Relaxed structures from a DFT study of the reaction H* + H* → H2(g) (recombinative desorption) at the two atoms of the upper terrace's last dimer (Si-H and Ge-H) on otherwise clean Si(001)-2×1 with rebonded SB steps

They can include metastable forms and reference structures, such as a clean host or a free molecule. Learned potentials proposed many of the starting structures, and made any amorphous part.

A slab (GeH66Si203), relaxed in r2SCAN+rVV10 with the first 128 atoms held:
270
Lattice="15.3748 0 0 0 30.7495 0 0 0 22.5" pbc="T T F"
H 1.922 0.789 6
H 5.766 0.789 6
H 9.609 0.789 6
H 13.453 0.789 6
H 1.922 3.055 6
H 5.766 3.055 6
H 9.609 3.055 6
H 13.453 3.055 6
H 1.922 4.633 6
H 5.766 4.633 6
H 9.609 4.633 6
H 13.453 4.633 6
H 1.922 6.899 6
H 5.766 6.899 6
H 9.609 6.899 6
H 13.453 6.899 6
H 1.922 8.476 6
H 5.766 8.476 6
H 9.609 8.476 6
H 13.453 8.476 6
H 1.922 10.742 6
H 5.766 10.742 6
H 9.609 10.742 6
H 13.453 10.742 6
H 1.922 12.32 6
H 5.766 12.32 6
H 9.609 12.32 6
H 13.453 12.32 6
H 1.922 14.586 6
H 5.766 14.586 6
H 9.609 14.586 6
H 13.453 14.586 6
H 1.922 16.164 6
H 5.766 16.164 6
H 9.609 16.164 6
H 13.453 16.164 6
H 1.922 18.43 6
H 5.766 18.43 6
H 9.609 18.43 6
H 13.453 18.43 6
H 1.922 20.007 6
H 5.766 20.007 6
H 9.609 20.007 6
H 13.453 20.007 6
H 1.922 22.273 6
H 5.766 22.273 6
H 9.609 22.273 6
H 13.453 22.273 6
H 1.922 23.851 6
H 5.766 23.851 6
H 9.609 23.851 6
H 13.453 23.851 6
H 1.922 26.117 6
H 5.766 26.117 6
H 9.609 26.117 6
H 13.453 26.117 6
H 1.922 27.695 6
H 5.766 27.695 6
H 9.609 27.695 6
H 13.453 27.695 6
H 1.922 29.961 6
H 5.766 29.961 6
H 9.609 29.961 6
H 13.453 29.961 6
Si 1.922 1.922 6.968
Si 5.766 1.922 6.968
Si 9.609 1.922 6.968
Si 13.453 1.922 6.968
Si 1.922 5.766 6.968
Si 5.766 5.766 6.968
Si 9.609 5.766 6.968
Si 13.453 5.766 6.968
Si 1.922 9.609 6.968
Si 5.766 9.609 6.968
Si 9.609 9.609 6.968
Si 13.453 9.609 6.968
Si 1.922 13.453 6.968
Si 5.766 13.453 6.968
Si 9.609 13.453 6.968
Si 13.453 13.453 6.968
Si 1.922 17.297 6.968
Si 5.766 17.297 6.968
Si 9.609 17.297 6.968
Si 13.453 17.297 6.968
Si 1.922 21.14 6.968
Si 5.766 21.14 6.968
Si 9.609 21.14 6.968
Si 13.453 21.14 6.968
Si 1.922 24.984 6.968
Si 5.766 24.984 6.968
Si 9.609 24.984 6.968
Si 13.453 24.984 6.968
Si 1.922 28.828 6.968
Si 5.766 28.828 6.968
Si 9.609 28.828 6.968
Si 13.453 28.828 6.968
Si 0 1.922 8.327
Si 3.844 1.922 8.327
Si 7.687 1.922 8.327
Si 11.531 1.922 8.327
Si 0 5.766 8.327
Si 3.844 5.766 8.327
Si 7.687 5.766 8.327
Si 11.531 5.766 8.327
Si 0 9.609 8.327
Si 3.844 9.609 8.327
Si 7.687 9.609 8.327
Si 11.531 9.609 8.327
Si 0 13.453 8.327
Si 3.844 13.453 8.327
Si 7.687 13.453 8.327
Si 11.531 13.453 8.327
Si 0 17.297 8.327
Si 3.844 17.297 8.327
Si 7.687 17.297 8.327
Si 11.531 17.297 8.327
Si 0 21.14 8.327
Si 3.844 21.14 8.327
Si 7.687 21.14 8.327
Si 11.531 21.14 8.327
Si 0 24.984 8.327
Si 3.844 24.984 8.327
Si 7.687 24.984 8.327
Si 11.531 24.984 8.327
Si 0 28.828 8.327
Si 3.844 28.828 8.327
Si 7.687 28.828 8.327
Si 11.531 28.828 8.327
Si -0.001 3.834 9.616
Si 7.687 3.834 9.616
Si 3.842 3.854 9.615
Si 11.53 3.854 9.615
Si -0.001 11.529 9.618
Si 3.881 11.514 9.617
Si 7.68 11.525 9.61
Si 11.562 11.515 9.63
Si 0.013 26.907 9.618
Si 3.891 26.923 9.619
Si 7.701 26.907 9.618
Si 11.578 26.923 9.618
Si 3.853 15.377 9.672
Si 7.659 15.375 9.67
Si 11.553 15.38 9.665
Si 15.345 15.377 9.671
Si 3.873 19.219 9.716
Si 7.66 19.216 9.714
Si 11.561 19.216 9.719
Si 15.342 19.218 9.712
Si 3.85 23.061 9.673
Si 7.65 23.064 9.669
Si 11.536 23.06 9.675
Si 15.338 23.063 9.672
Si 3.84 7.709 9.782
Si 7.688 7.705 9.796
Si 11.532 7.708 9.781
Si 15.37 7.706 9.798
Si 3.84 30.737 9.793
Si 7.685 30.724 9.783
Si 11.528 30.736 9.793
Si 15.372 30.724 9.783
Si 1.921 3.845 10.939
Si 5.764 3.843 10.938
Si 9.609 3.842 10.939
Si 13.452 3.844 10.939
Si 1.945 11.491 10.881
Si 9.606 11.473 10.885
Si 9.61 15.358 10.949
Si 1.955 26.946 10.887
Si 9.643 26.938 10.887
Si 5.792 11.57 10.969
Si 13.481 11.568 10.981
Si 1.909 15.359 10.965
Si 1.916 19.219 11.012
Si 9.607 19.2 11.022
Si 1.904 23.081 10.963
Si 9.587 23.071 10.963
Si 5.804 26.867 10.971
Si 13.49 26.865 10.971
Si 5.751 15.41 11.072
Si 13.442 15.415 11.077
Si 5.746 23.029 11.077
Si 13.433 23.026 11.081
Si 1.923 7.737 11.229
Si 5.758 7.747 11.226
Si 9.617 7.73 11.226
Si 13.442 7.757 11.236
Si 5.769 19.221 11.182
Si 13.456 19.216 11.19
Si 1.911 30.703 11.228
Si 5.768 30.688 11.226
Si 9.599 30.7 11.227
Si 13.455 30.688 11.226
Si 1.924 13.387 12.198
Si 9.629 13.38 12.154
Si 9.612 25.041 12.204
Si 1.927 25.05 12.204
Si 9.609 17.246 12.322
Si 1.902 17.269 12.317
Si 1.901 21.171 12.313
Si 9.588 21.16 12.315
Si 5.737 13.457 12.352
Si 13.408 13.46 12.351
Si 5.735 24.985 12.358
Si 13.422 24.983 12.359
Si 1.813 2.011 12.457
Si 5.866 2.003 12.454
Si 9.501 2.008 12.457
Si 13.554 2.003 12.454
Si 2.029 5.679 12.457
Si 5.656 5.684 12.455
Si 9.719 5.675 12.457
Si 13.343 5.686 12.456
Si 2.006 9.798 12.532
Si 9.727 9.78 12.538
Si 5.768 17.255 12.549
Si 1.999 28.646 12.537
Si 9.685 28.641 12.538
Si 5.658 9.808 12.552
Si 13.338 9.817 12.575
Si 13.455 17.254 12.57
Si 5.774 21.185 12.557
Si 13.462 21.181 12.561
Si 5.661 28.627 12.552
Si 13.349 28.625 12.552
Si 3.841 2.902 13.192
Si 11.529 2.9 13.192
Si 7.686 4.789 13.186
Si 15.371 4.79 13.187
Si 7.707 10.671 13.306
Si 15.367 10.702 13.344
Si 7.68 27.732 13.347
Si 15.368 27.733 13.347
Si 7.745 13.144 13.531
Si 3.802 12.936 13.607
Si 11.45 13.021 13.581
Si 0.029 13.16 13.558
Si 0.038 25.279 13.572
Si 7.725 25.276 13.573
Si 3.803 25.508 13.614
Si 11.487 25.492 13.615
Si 0.104 17.094 13.837
Si 3.745 17.122 13.803
Si 7.79 17.111 13.816
Si 11.426 17.117 13.823
Si 0.106 21.341 13.837
Si 3.744 21.318 13.797
Si 11.426 21.285 13.795
Si 7.789 21.372 13.835
Si 7.682 2.561 13.9
Si 15.369 2.562 13.901
Si 3.844 5.131 13.907
Si 11.532 5.127 13.908
Si 3.814 10.45 13.986
Si 11.504 10.508 14
Si 3.813 27.998 13.985
Si 11.5 27.986 13.979
Si 2.873 14.944 14.408
Si 2.877 23.497 14.409
Si 10.564 23.477 14.413
Si 2.916 19.221 14.541
Si 8.461 19.233 14.68
Si 10.69 19.205 14.679
Si 0.694 19.218 14.788
Si 8.38 15.011 14.938
Si 0.651 15.015 15.016
Ge 10.836 14.979 14.95
Si 0.654 23.42 15.028
Si 8.34 23.429 15.04
H 7.848 14.999 16.332
H 11.325 15.011 16.408

A slab (GeH66Si203), relaxed in r2SCAN+rVV10 with the first 128 atoms held:
270
Lattice="15.3748 0 0 0 30.7495 0 0 0 25" pbc="T T F"
H 1.922 0.789 6
H 5.766 0.789 6
H 9.609 0.789 6
H 13.453 0.789 6
H 1.922 3.055 6
H 5.766 3.055 6
H 9.609 3.055 6
H 13.453 3.055 6
H 1.922 4.633 6
H 5.766 4.633 6
H 9.609 4.633 6
H 13.453 4.633 6
H 1.922 6.899 6
H 5.766 6.899 6
H 9.609 6.899 6
H 13.453 6.899 6
H 1.922 8.476 6
H 5.766 8.476 6
H 9.609 8.476 6
H 13.453 8.476 6
H 1.922 10.742 6
H 5.766 10.742 6
H 9.609 10.742 6
H 13.453 10.742 6
H 1.922 12.32 6
H 5.766 12.32 6
H 9.609 12.32 6
H 13.453 12.32 6
H 1.922 14.586 6
H 5.766 14.586 6
H 9.609 14.586 6
H 13.453 14.586 6
H 1.922 16.164 6
H 5.766 16.164 6
H 9.609 16.164 6
H 13.453 16.164 6
H 1.922 18.43 6
H 5.766 18.43 6
H 9.609 18.43 6
H 13.453 18.43 6
H 1.922 20.007 6
H 5.766 20.007 6
H 9.609 20.007 6
H 13.453 20.007 6
H 1.922 22.273 6
H 5.766 22.273 6
H 9.609 22.273 6
H 13.453 22.273 6
H 1.922 23.851 6
H 5.766 23.851 6
H 9.609 23.851 6
H 13.453 23.851 6
H 1.922 26.117 6
H 5.766 26.117 6
H 9.609 26.117 6
H 13.453 26.117 6
H 1.922 27.695 6
H 5.766 27.695 6
H 9.609 27.695 6
H 13.453 27.695 6
H 1.922 29.961 6
H 5.766 29.961 6
H 9.609 29.961 6
H 13.453 29.961 6
Si 1.922 1.922 6.968
Si 5.766 1.922 6.968
Si 9.609 1.922 6.968
Si 13.453 1.922 6.968
Si 1.922 5.766 6.968
Si 5.766 5.766 6.968
Si 9.609 5.766 6.968
Si 13.453 5.766 6.968
Si 1.922 9.609 6.968
Si 5.766 9.609 6.968
Si 9.609 9.609 6.968
Si 13.453 9.609 6.968
Si 1.922 13.453 6.968
Si 5.766 13.453 6.968
Si 9.609 13.453 6.968
Si 13.453 13.453 6.968
Si 1.922 17.297 6.968
Si 5.766 17.297 6.968
Si 9.609 17.297 6.968
Si 13.453 17.297 6.968
Si 1.922 21.14 6.968
Si 5.766 21.14 6.968
Si 9.609 21.14 6.968
Si 13.453 21.14 6.968
Si 1.922 24.984 6.968
Si 5.766 24.984 6.968
Si 9.609 24.984 6.968
Si 13.453 24.984 6.968
Si 1.922 28.828 6.968
Si 5.766 28.828 6.968
Si 9.609 28.828 6.968
Si 13.453 28.828 6.968
Si 0 1.922 8.327
Si 3.844 1.922 8.327
Si 7.687 1.922 8.327
Si 11.531 1.922 8.327
Si 0 5.766 8.327
Si 3.844 5.766 8.327
Si 7.687 5.766 8.327
Si 11.531 5.766 8.327
Si 0 9.609 8.327
Si 3.844 9.609 8.327
Si 7.687 9.609 8.327
Si 11.531 9.609 8.327
Si 0 13.453 8.327
Si 3.844 13.453 8.327
Si 7.687 13.453 8.327
Si 11.531 13.453 8.327
Si 0 17.297 8.327
Si 3.844 17.297 8.327
Si 7.687 17.297 8.327
Si 11.531 17.297 8.327
Si 0 21.14 8.327
Si 3.844 21.14 8.327
Si 7.687 21.14 8.327
Si 11.531 21.14 8.327
Si 0 24.984 8.327
Si 3.844 24.984 8.327
Si 7.687 24.984 8.327
Si 11.531 24.984 8.327
Si 0 28.828 8.327
Si 3.844 28.828 8.327
Si 7.687 28.828 8.327
Si 11.531 28.828 8.327
Si -0.001 3.834 9.616
Si 7.687 3.834 9.615
Si 3.842 3.854 9.614
Si 11.53 3.854 9.615
Si 0 11.53 9.618
Si 3.881 11.514 9.618
Si 7.68 11.525 9.61
Si 11.562 11.515 9.629
Si 0.013 26.907 9.618
Si 3.891 26.923 9.619
Si 7.701 26.907 9.618
Si 11.578 26.923 9.618
Si 3.853 15.377 9.672
Si 7.659 15.375 9.67
Si 11.553 15.38 9.665
Si 15.344 15.377 9.67
Si 3.873 19.219 9.716
Si 7.66 19.216 9.713
Si 11.561 19.217 9.719
Si 15.342 19.218 9.712
Si 3.851 23.061 9.674
Si 7.65 23.064 9.669
Si 11.537 23.06 9.675
Si 15.338 23.063 9.672
Si 3.84 7.709 9.782
Si 7.687 7.705 9.796
Si 11.532 7.708 9.781
Si 15.371 7.706 9.798
Si 3.84 30.737 9.793
Si 7.685 30.724 9.783
Si 11.528 30.736 9.793
Si 15.372 30.724 9.783
Si 1.922 3.845 10.939
Si 5.764 3.844 10.938
Si 9.608 3.841 10.939
Si 13.452 3.844 10.939
Si 1.945 11.491 10.882
Si 9.606 11.473 10.884
Si 9.611 15.358 10.949
Si 1.955 26.947 10.887
Si 9.643 26.939 10.887
Si 5.792 11.569 10.97
Si 13.481 11.569 10.98
Si 1.909 15.358 10.963
Si 1.916 19.219 11.012
Si 9.607 19.2 11.022
Si 1.904 23.081 10.964
Si 9.588 23.071 10.964
Si 5.804 26.869 10.972
Si 13.49 26.865 10.971
Si 5.752 15.411 11.072
Si 13.443 15.416 11.078
Si 5.747 23.029 11.078
Si 13.433 23.026 11.081
Si 1.923 7.737 11.229
Si 5.758 7.746 11.227
Si 9.616 7.729 11.226
Si 13.442 7.756 11.236
Si 5.769 19.221 11.181
Si 13.455 19.216 11.19
Si 1.911 30.703 11.228
Si 5.768 30.689 11.226
Si 9.599 30.7 11.227
Si 13.455 30.687 11.226
Si 1.925 13.387 12.199
Si 9.628 13.379 12.154
Si 9.612 25.042 12.204
Si 1.928 25.051 12.204
Si 9.609 17.246 12.322
Si 1.903 17.267 12.314
Si 1.901 21.171 12.313
Si 9.588 21.16 12.316
Si 5.736 13.457 12.352
Si 13.408 13.46 12.351
Si 5.735 24.987 12.358
Si 13.421 24.983 12.359
Si 1.813 2.011 12.457
Si 5.866 2.004 12.453
Si 9.499 2.007 12.457
Si 13.554 2.002 12.455
Si 2.031 5.679 12.458
Si 5.655 5.682 12.457
Si 9.716 5.674 12.457
Si 13.344 5.686 12.455
Si 2.008 9.798 12.534
Si 9.724 9.78 12.536
Si 5.769 17.257 12.549
Si 2 28.646 12.538
Si 9.686 28.642 12.538
Si 5.657 9.808 12.553
Si 13.339 9.816 12.574
Si 13.456 17.254 12.571
Si 5.774 21.184 12.557
Si 13.463 21.181 12.561
Si 5.662 28.629 12.554
Si 13.348 28.625 12.552
Si 3.841 2.904 13.191
Si 11.528 2.897 13.193
Si 7.684 4.783 13.187
Si 15.372 4.789 13.187
Si 7.706 10.672 13.307
Si 15.368 10.702 13.344
Si 15.369 27.732 13.345
Si 7.68 27.735 13.351
Si 7.744 13.144 13.531
Si 3.803 12.937 13.609
Si 11.449 13.021 13.58
Si 0.029 13.161 13.558
Si 0.038 25.278 13.572
Si 7.724 25.278 13.572
Si 3.804 25.509 13.615
Si 11.487 25.494 13.615
Si 0.106 17.102 13.836
Si 3.744 17.126 13.801
Si 7.791 17.116 13.816
Si 11.427 17.113 13.823
Si 0.107 21.338 13.838
Si 3.744 21.316 13.797
Si 11.427 21.289 13.795
Si 7.79 21.366 13.836
Si 7.681 2.555 13.904
Si 15.37 2.561 13.902
Si 3.844 5.132 13.912
Si 11.532 5.125 13.904
Si 3.815 10.448 13.992
Si 11.503 10.509 13.993
Si 3.814 28 13.989
Si 11.5 27.989 13.983
Si 2.876 14.946 14.41
Si 2.878 23.497 14.408
Si 10.563 23.479 14.413
Si 2.913 19.222 14.546
Si 8.45 19.233 14.705
Si 10.677 19.205 14.655
Si 0.691 19.22 14.803
Si 8.377 15.013 14.937
Si 0.652 15.019 15.011
Ge 10.833 14.977 14.951
Si 0.655 23.418 15.024
Si 8.339 23.428 15.036
H 7.847 15 16.331
H 11.322 15.01 16.409

A slab (GeH64Si203), relaxed in r2SCAN+rVV10 with the first 128 atoms held:
268
Lattice="15.3748 0 0 0 30.7495 0 0 0 25" pbc="T T F"
H 1.922 0.789 6
H 5.766 0.789 6
H 9.609 0.789 6
H 13.453 0.789 6
H 1.922 3.055 6
H 5.766 3.055 6
H 9.609 3.055 6
H 13.453 3.055 6
H 1.922 4.633 6
H 5.766 4.633 6
H 9.609 4.633 6
H 13.453 4.633 6
H 1.922 6.899 6
H 5.766 6.899 6
H 9.609 6.899 6
H 13.453 6.899 6
H 1.922 8.476 6
H 5.766 8.476 6
H 9.609 8.476 6
H 13.453 8.476 6
H 1.922 10.742 6
H 5.766 10.742 6
H 9.609 10.742 6
H 13.453 10.742 6
H 1.922 12.32 6
H 5.766 12.32 6
H 9.609 12.32 6
H 13.453 12.32 6
H 1.922 14.586 6
H 5.766 14.586 6
H 9.609 14.586 6
H 13.453 14.586 6
H 1.922 16.164 6
H 5.766 16.164 6
H 9.609 16.164 6
H 13.453 16.164 6
H 1.922 18.43 6
H 5.766 18.43 6
H 9.609 18.43 6
H 13.453 18.43 6
H 1.922 20.007 6
H 5.766 20.007 6
H 9.609 20.007 6
H 13.453 20.007 6
H 1.922 22.273 6
H 5.766 22.273 6
H 9.609 22.273 6
H 13.453 22.273 6
H 1.922 23.851 6
H 5.766 23.851 6
H 9.609 23.851 6
H 13.453 23.851 6
H 1.922 26.117 6
H 5.766 26.117 6
H 9.609 26.117 6
H 13.453 26.117 6
H 1.922 27.695 6
H 5.766 27.695 6
H 9.609 27.695 6
H 13.453 27.695 6
H 1.922 29.961 6
H 5.766 29.961 6
H 9.609 29.961 6
H 13.453 29.961 6
Si 1.922 1.922 6.968
Si 5.766 1.922 6.968
Si 9.609 1.922 6.968
Si 13.453 1.922 6.968
Si 1.922 5.766 6.968
Si 5.766 5.766 6.968
Si 9.609 5.766 6.968
Si 13.453 5.766 6.968
Si 1.922 9.609 6.968
Si 5.766 9.609 6.968
Si 9.609 9.609 6.968
Si 13.453 9.609 6.968
Si 1.922 13.453 6.968
Si 5.766 13.453 6.968
Si 9.609 13.453 6.968
Si 13.453 13.453 6.968
Si 1.922 17.297 6.968
Si 5.766 17.297 6.968
Si 9.609 17.297 6.968
Si 13.453 17.297 6.968
Si 1.922 21.14 6.968
Si 5.766 21.14 6.968
Si 9.609 21.14 6.968
Si 13.453 21.14 6.968
Si 1.922 24.984 6.968
Si 5.766 24.984 6.968
Si 9.609 24.984 6.968
Si 13.453 24.984 6.968
Si 1.922 28.828 6.968
Si 5.766 28.828 6.968
Si 9.609 28.828 6.968
Si 13.453 28.828 6.968
Si 0 1.922 8.327
Si 3.844 1.922 8.327
Si 7.687 1.922 8.327
Si 11.531 1.922 8.327
Si 0 5.766 8.327
Si 3.844 5.766 8.327
Si 7.687 5.766 8.327
Si 11.531 5.766 8.327
Si 0 9.609 8.327
Si 3.844 9.609 8.327
Si 7.687 9.609 8.327
Si 11.531 9.609 8.327
Si 0 13.453 8.327
Si 3.844 13.453 8.327
Si 7.687 13.453 8.327
Si 11.531 13.453 8.327
Si 0 17.297 8.327
Si 3.844 17.297 8.327
Si 7.687 17.297 8.327
Si 11.531 17.297 8.327
Si 0 21.14 8.327
Si 3.844 21.14 8.327
Si 7.687 21.14 8.327
Si 11.531 21.14 8.327
Si 0 24.984 8.327
Si 3.844 24.984 8.327
Si 7.687 24.984 8.327
Si 11.531 24.984 8.327
Si 0 28.828 8.327
Si 3.844 28.828 8.327
Si 7.687 28.828 8.327
Si 11.531 28.828 8.327
Si -0.001 3.834 9.616
Si 7.688 3.834 9.617
Si 3.842 3.854 9.615
Si 11.531 3.853 9.614
Si 3.862 11.515 9.612
Si 7.66 11.525 9.609
Si 11.537 11.519 9.641
Si 15.361 11.528 9.616
Si 0.014 26.908 9.617
Si 3.891 26.923 9.618
Si 7.701 26.907 9.618
Si 11.579 26.922 9.618
Si 3.861 15.375 9.674
Si 7.675 15.372 9.683
Si 11.56 15.379 9.668
Si 15.349 15.376 9.669
Si 3.87 19.221 9.713
Si 7.659 19.219 9.71
Si 11.564 19.219 9.715
Si 15.341 19.217 9.712
Si 3.851 23.061 9.674
Si 7.651 23.064 9.671
Si 11.537 23.06 9.676
Si 15.34 23.063 9.669
Si -0.001 7.705 9.797
Si 3.837 7.707 9.777
Si 7.69 7.704 9.794
Si 11.54 7.706 9.776
Si 3.84 30.737 9.793
Si 7.685 30.724 9.783
Si 11.529 30.737 9.792
Si 15.373 30.724 9.783
Si 1.921 3.843 10.939
Si 5.764 3.841 10.938
Si 9.611 3.841 10.938
Si 13.451 3.844 10.939
Si 1.929 11.489 10.88
Si 9.565 11.489 10.906
Si 1.955 26.945 10.886
Si 9.643 26.945 10.887
Si 5.768 11.566 10.957
Si 13.467 11.571 10.979
Si 1.914 15.358 10.963
Si 9.63 15.362 10.973
Si 1.916 19.218 11.011
Si 9.609 19.217 11.011
Si 1.904 23.08 10.963
Si 9.587 23.078 10.966
Si 5.803 26.867 10.971
Si 13.492 26.869 10.968
Si 5.761 15.4 11.078
Si 13.452 15.418 11.079
Si 5.747 23.03 11.08
Si 13.436 23.027 11.076
Si 1.925 7.735 11.229
Si 5.755 7.737 11.214
Si 9.628 7.719 11.218
Si 13.447 7.751 11.235
Si 5.766 19.226 11.175
Si 13.456 19.212 11.191
Si 1.911 30.702 11.228
Si 5.768 30.688 11.226
Si 9.6 30.702 11.227
Si 13.456 30.687 11.226
Si 1.921 13.386 12.194
Si 9.638 13.396 12.215
Si 9.617 25.047 12.206
Si 1.924 25.05 12.202
Si 1.905 17.266 12.316
Si 9.635 17.276 12.326
Si 1.9 21.171 12.311
Si 9.593 21.164 12.317
Si 5.723 13.441 12.358
Si 13.413 13.46 12.35
Si 5.733 24.987 12.362
Si 13.425 24.986 12.352
Si 1.813 2.009 12.457
Si 5.865 2.002 12.454
Si 9.505 2.008 12.456
Si 13.554 2.002 12.453
Si 2.029 5.678 12.457
Si 5.658 5.682 12.452
Si 9.727 5.671 12.459
Si 13.343 5.683 12.457
Si 2.014 9.795 12.533
Si 5.652 9.797 12.52
Si 9.74 9.764 12.531
Si 5.759 17.26 12.535
Si 1.997 28.644 12.537
Si 9.692 28.645 12.536
Si 13.373 9.814 12.567
Si 13.453 17.251 12.577
Si 5.771 21.186 12.56
Si 13.468 21.182 12.552
Si 5.66 28.628 12.551
Si 13.349 28.626 12.551
Si 3.841 2.9 13.193
Si 11.532 2.903 13.193
Si 7.689 4.794 13.185
Si 15.373 4.789 13.188
Si 7.715 10.585 13.31
Si 7.683 27.739 13.338
Si 15.368 27.732 13.349
Si 0.012 10.708 13.356
Si 3.789 12.928 13.608
Si 7.695 13.022 13.574
Si 11.478 13.052 13.615
Si 0.032 13.167 13.56
Si 0.036 25.278 13.572
Si 7.726 25.289 13.57
Si 3.799 25.507 13.615
Si 11.495 25.501 13.612
Si 0.106 17.098 13.836
Si 3.745 17.127 13.803
Si 7.785 17.163 13.781
Si 0.106 21.34 13.836
Si 3.739 21.32 13.799
Si 11.439 21.29 13.786
Si 7.789 21.369 13.837
Si 7.684 2.567 13.891
Si 15.369 2.561 13.899
Si 3.845 5.129 13.903
Si 11.536 5.13 13.918
Si 11.53 10.556 13.918
Si 11.44 17.048 13.853
Si 3.826 10.438 13.976
Si 3.812 27.995 13.981
Si 11.503 27.995 13.987
Si 2.874 14.945 14.407
Si 2.86 23.499 14.406
Si 10.59 23.48 14.406
Si 8.692 14.98 14.452
Si 2.913 19.224 14.543
Si 10.711 19.179 14.601
Si 8.479 19.248 14.677
Si 0.691 19.219 14.798
Si 0.653 15.021 15.019
Si 0.638 23.419 15.036
Si 8.362 23.431 15.009
Ge 10.968 14.96 15.201
